Relaxed point defects in Hf3TiO8 (I-42m)

Each is one defect in a periodic cell, named by the atoms that it adds and removes. Nearby atoms may have rearranged, and its site needn't be the most stable one. Unless it was free, the lattice is the bulk crystal's, which may come from another functional.

In in place of one Hf atom (Hf14InO40Ti5, charge +1), loosely relaxed in r2SCAN:
60
Lattice="7.5182 2.5061 -5.2039 -2.5061 7.5182 -5.2039 7.5182 2.5061 5.2039" pbc="T T T"
O 3.971 8.927 -8.876
Hf 4.961 7.486 -7.809
Hf 7.738 9.857 -7.752
O 6.548 8.41 -6.921
O 1.407 8.642 -6.813
O 6.112 6.052 -6.257
O 3.87 8.817 -6.28
O 8.92 8.874 -6.23
Hf 2.444 7.462 -5.284
Hf 7.472 7.48 -5.259
Ti 10.004 10.056 -5.237
Ti 5.101 4.987 -5.133
O 3.931 6.227 -4.376
O 6.078 8.95 -4.362
O -1.01 6.429 -4.288
O 11.139 8.908 -4.335
O 6.349 3.867 -4.219
O 8.887 6.064 -4.21
O 8.901 11.115 -4.211
O 6.368 6.524 -3.724
O 3.521 8.727 -3.742
O 3.715 3.587 -3.621
O 1.584 6.391 -3.641
O 8.509 8.522 -3.632
Hf 4.935 7.571 -2.749
Hf 5.108 2.491 -2.588
Hf 2.558 4.902 -2.593
In 7.398 5.208 -2.579
Hf 9.944 7.468 -2.643
Hf 7.534 10.022 -2.645
O 8.515 3.456 -2.321
O 4.031 6.036 -1.761
O 5.992 9.03 -1.787
O 10.962 8.971 -1.737
O 1.076 3.91 -1.602
O 11.135 3.926 -1.567
O 6.088 3.888 -1.489
O 9.042 6.049 -1.541
O 3.638 8.585 -1.084
O 3.615 3.695 -0.99
O 11.51 6.371 -0.952
O 6.375 6.516 -0.962
O 8.555 8.665 -1.012
O 8.74 3.489 -0.853
O 1.309 1.351 -0.802
Hf 4.953 9.92 -0.151
Ti 2.509 2.519 -0.033
Ti 7.277 2.46 0.044
Hf 5.014 5.075 -0.049
Hf 10.096 5.077 0.023
Ti 7.516 7.547 0.078
O 3.449 1.295 1.028
O 6.401 3.763 1.018
O 8.719 6.425 0.998
O 6.125 6.201 1.55
O 3.941 3.979 1.595
O 9.023 4.031 1.666
Hf 4.945 2.568 2.616
Hf 7.479 5.026 2.583
O 6.47 3.524 3.533

In in place of one Hf atom (Hf14InO40Ti5, charge -1), loosely relaxed in r2SCAN:
60
Lattice="7.5182 2.5061 -5.2039 -2.5061 7.5182 -5.2039 7.5182 2.5061 5.2039" pbc="T T T"
O 3.979 8.972 -8.759
Hf 5.009 7.498 -7.811
Hf 7.499 10.041 -7.804
O 6.491 8.533 -6.874
O 1.477 8.574 -6.856
O 6.134 6.123 -6.188
O 3.913 8.848 -6.155
O 8.898 8.892 -6.156
Ti 5.018 5.015 -5.195
Hf -2.494 7.517 -5.207
Hf 2.509 7.516 -5.207
Hf 7.508 7.517 -5.207
Ti 10.024 10.023 -5.211
O 6.073 3.802 -4.276
O -1.141 6.12 -4.267
O 3.837 6.107 -4.259
O 8.969 6.224 -4.276
O 6.146 8.915 -4.27
O 11.154 8.901 -4.258
O 8.902 11.151 -4.257
O 8.611 3.558 -3.64
O 1.445 6.49 -3.56
O 6.428 6.469 -3.641
O 3.565 8.549 -3.559
O 8.553 8.574 -3.557
O 3.525 3.533 -3.541
Hf 5.029 2.523 -2.609
Hf 2.487 5.016 -2.606
In 7.517 5.014 -2.609
Hf 5.031 7.502 -2.602
Hf 10.005 7.498 -2.608
Hf 7.52 10.044 -2.609
O 11.085 3.971 -1.653
O 3.957 6.049 -1.656
O 6.045 9.005 -1.669
O 11.056 8.962 -1.653
O 6.063 3.923 -1.574
O 1.027 3.971 -1.644
O 8.981 6.092 -1.579
O 1.389 1.386 -0.984
O 3.639 8.642 -0.952
O 8.624 8.684 -0.952
O 3.614 3.645 -0.942
O 8.732 3.558 -0.938
O 11.426 6.375 -0.943
O 6.312 6.461 -0.938
Ti 2.497 2.502 0.007
Ti 7.512 2.513 -0.02
Hf 5.011 5.004 -0.008
Hf 10.028 5.022 -0.008
Ti 7.521 7.514 -0.014
O 3.683 1.41 0.942
O 6.403 3.627 0.974
O 8.638 6.398 0.97
O 8.986 3.985 1.63
O 6.056 6.041 1.63
O 3.998 3.988 1.662
Hf 5.03 2.505 2.599
Hf 7.519 5.012 2.597
O 6.495 3.543 3.56

Y in place of one Hf atom (Hf14O40Ti5Y, charge +1), loosely relaxed in r2SCAN:
60
Lattice="7.5182 2.5061 -5.2039 -2.5061 7.5182 -5.2039 7.5182 2.5061 5.2039" pbc="T T T"
O 3.985 8.863 -8.926
Hf 4.98 7.49 -7.778
Hf 7.769 9.825 -7.758
O 6.56 8.401 -6.893
O 1.391 8.702 -6.776
O 6.098 6.016 -6.285
O 3.88 8.801 -6.317
O 8.949 8.849 -6.25
Hf 2.444 7.474 -5.297
Hf 7.473 7.468 -5.258
Ti 9.985 10.068 -5.241
Ti 5.123 5.003 -5.089
O 3.94 6.285 -4.421
O 11.058 8.843 -4.371
O 6.038 8.962 -4.366
O -1 6.43 -4.267
O 6.364 3.828 -4.223
O 8.892 6.087 -4.208
O 8.936 11.145 -4.168
O 6.325 6.54 -3.784
O 3.49 8.771 -3.778
O 1.599 6.368 -3.663
O 3.708 3.617 -3.584
O 8.455 8.556 -3.645
Hf 4.897 7.603 -2.817
Hf 5.126 2.442 -2.656
Hf 9.959 7.526 -2.742
Hf 7.507 10.051 -2.598
Hf 2.541 4.895 -2.532
Y 7.429 5.209 -2.511
O 8.531 3.352 -2.314
O 4.079 6.037 -1.808
O 6.002 8.975 -1.777
O 10.95 8.97 -1.755
O 1.035 3.886 -1.597
O 5.985 3.824 -1.492
O 11.113 3.88 -1.51
O 9.192 6.143 -1.522
O 3.614 8.575 -1.114
O 8.533 8.723 -1.018
O 8.642 3.604 -0.851
O 3.518 3.775 -0.926
O 11.646 6.284 -0.873
O 6.427 6.476 -0.926
O 1.353 1.297 -0.782
Hf 4.96 9.902 -0.175
Hf 5 5.068 -0.058
Ti 2.513 2.503 -0.019
Ti 7.255 2.468 0.028
Hf 10.117 5.104 0.052
Ti 7.533 7.576 0.078
O 6.443 3.824 0.966
O 8.694 6.417 1.011
O 3.437 1.301 1.086
O 6.085 6.22 1.545
O 3.981 3.975 1.63
O 9.044 4.047 1.678
Hf 7.45 5.029 2.537
Hf 4.921 2.552 2.669
O 6.542 3.468 3.467

Y in place of one Hf atom (Hf35O96Ti12Y, charge -1), loosely relaxed in r2SCAN:
144
Lattice="7.5182 7.5182 5.2039 7.5182 -7.5182 -5.2039 -5.0121 5.0121 -10.4078" pbc="T T T"
O 3.671 -1.378 -13.956
Hf 2.587 0.02 -12.978
O -0.905 1.032 -12.061
O 4.118 1.01 -12.086
O 1.191 -1.087 -11.979
O 3.732 -1.373 -11.324
O 6.538 1.311 -11.34
O 1.491 1.399 -11.343
O -1.317 3.662 -11.31
Hf 0.09 0.024 -10.413
Hf 5.112 -0.021 -10.415
Ti -2.5 2.549 -10.427
Hf 4.997 4.989 -10.405
Y 10.015 4.992 -10.399
Ti 7.557 2.513 -10.345
Ti 2.552 2.556 -10.327
O 6.507 -1.394 -9.471
O 3.704 1.329 -9.488
O 8.716 1.283 -9.488
O -1.317 1.415 -9.473
O 6.278 3.554 -9.487
O 3.632 6.346 -9.452
O 1.489 -1.361 -9.425
O 1.352 3.673 -9.444
O 8.576 6.457 -9.319
O 6.111 1.011 -8.752
O 1.096 1.078 -8.783
O 3.867 3.875 -8.79
O 1.113 6.122 -8.804
O 5.867 -4.002 -8.69
O 4.09 -1.038 -8.73
O 8.826 3.825 -8.735
O -1.029 4.05 -8.714
O 6.016 5.982 -8.735
Hf 7.622 -0.063 -7.909
Hf 2.548 -0.045 -7.887
Hf 4.969 2.424 -7.834
Hf 9.985 2.393 -7.819
Hf -0.087 2.456 -7.836
Hf 2.471 4.978 -7.794
Hf 0.042 7.536 -7.8
Hf 5.101 7.511 -7.76
Hf 5.065 -2.449 -7.684
Hf -2.554 4.961 -7.715
Hf 7.523 5.035 -7.744
O 3.383 1.491 -6.908
O 8.381 1.517 -6.898
O -1.361 6.415 -6.851
O 1.639 8.46 -6.91
O 3.607 -3.572 -6.799
O 1.61 -1.483 -6.827
O 6.59 -1.424 -6.838
O 1.263 3.608 -6.835
O 6.26 3.66 -6.846
O 11.212 3.658 -6.752
O 3.692 6.337 -6.829
O 9.016 -1.09 -6.184
O 0.924 1.158 -6.164
O 1.222 6.099 -6.188
O 6.212 -3.827 -6.109
O 4.02 -1.166 -6.103
O 5.909 1.243 -6.13
O 10.937 1.218 -6.114
O -1.362 3.914 -6.1
O 3.68 3.855 -6.144
O 8.642 3.955 -6.078
O 6.247 6.171 -6.149
O 4.052 8.736 -6.095
Ti 4.98 4.975 -5.398
Ti -0.015 4.971 -5.338
Ti 9.996 4.99 -5.315
Hf 7.607 -2.472 -5.206
Hf 2.359 2.467 -5.228
Hf 7.354 2.53 -5.208
Hf 12.363 2.524 -5.161
Hf 2.597 7.443 -5.233
Hf 2.599 -2.521 -5.147
Ti 4.997 0.038 -5.073
Ti 9.974 0.043 -5.061
Ti -0.013 0.041 -5.02
O 9.041 -3.799 -4.3
O 11.243 -1.094 -4.263
O 3.622 1.03 -4.306
O 8.673 1.14 -4.276
O 0.894 3.742 -4.3
O 5.914 3.827 -4.283
O 3.992 -3.906 -4.232
O 1.203 -1.182 -4.237
O 6.224 -1.125 -4.238
O 10.92 3.834 -4.215
O 3.997 6.061 -4.249
O 3.931 11.028 -4.085
O 8.683 -1.355 -3.605
O 1.204 1.305 -3.611
O 6.25 1.385 -3.597
O 11.274 1.41 -3.554
O 1.56 6.382 -3.607
O 6.604 6.513 -3.568
O 6.65 -3.478 -3.517
O 3.642 -1.462 -3.524
O 3.357 3.439 -3.507
O 8.359 3.511 -3.48
O 3.542 8.447 -3.522
Hf 7.493 0.041 -2.65
Hf 5.092 7.483 -2.661
Hf 5.124 -2.497 -2.597
Hf 10.075 -2.5 -2.644
Hf 2.497 0.01 -2.624
Hf 12.481 0.032 -2.63
Hf -0.055 2.585 -2.604
Hf 4.983 2.609 -2.571
Hf 9.939 2.6 -2.556
Hf 2.609 5.041 -2.534
Hf 7.592 5.102 -2.518
O 11.038 -1.027 -1.659
O 3.961 1.072 -1.676
O 1.074 4.011 -1.675
O 6.087 4.045 -1.661
O 5.85 9.078 -1.701
O 6.08 -0.999 -1.631
O 8.925 1.065 -1.644
O 13.858 1.156 -1.649
O 4.086 6.083 -1.636
O 1.434 1.422 -1.086
O 8.641 -1.406 -0.977
O 6.363 1.46 -0.986
O 6.506 6.446 -0.964
O 11.351 1.36 -0.924
O 8.714 3.633 -0.906
O 3.702 3.689 -0.946
Ti 2.544 2.492 -0.071
Hf 5.026 0.048 0
Ti 7.553 2.472 0.011
Ti 12.566 2.467 -0.049
Hf 5.104 5.073 0.005
O 3.744 1.503 0.907
O 6.511 3.732 0.917
O 6.169 8.655 0.916
O 6.182 6.18 1.593
O 9.084 3.945 1.684
O 4.124 4.068 1.687
Hf 7.547 4.995 2.553
O 8.713 6.297 3.599
O 6.09 6.022 4.137
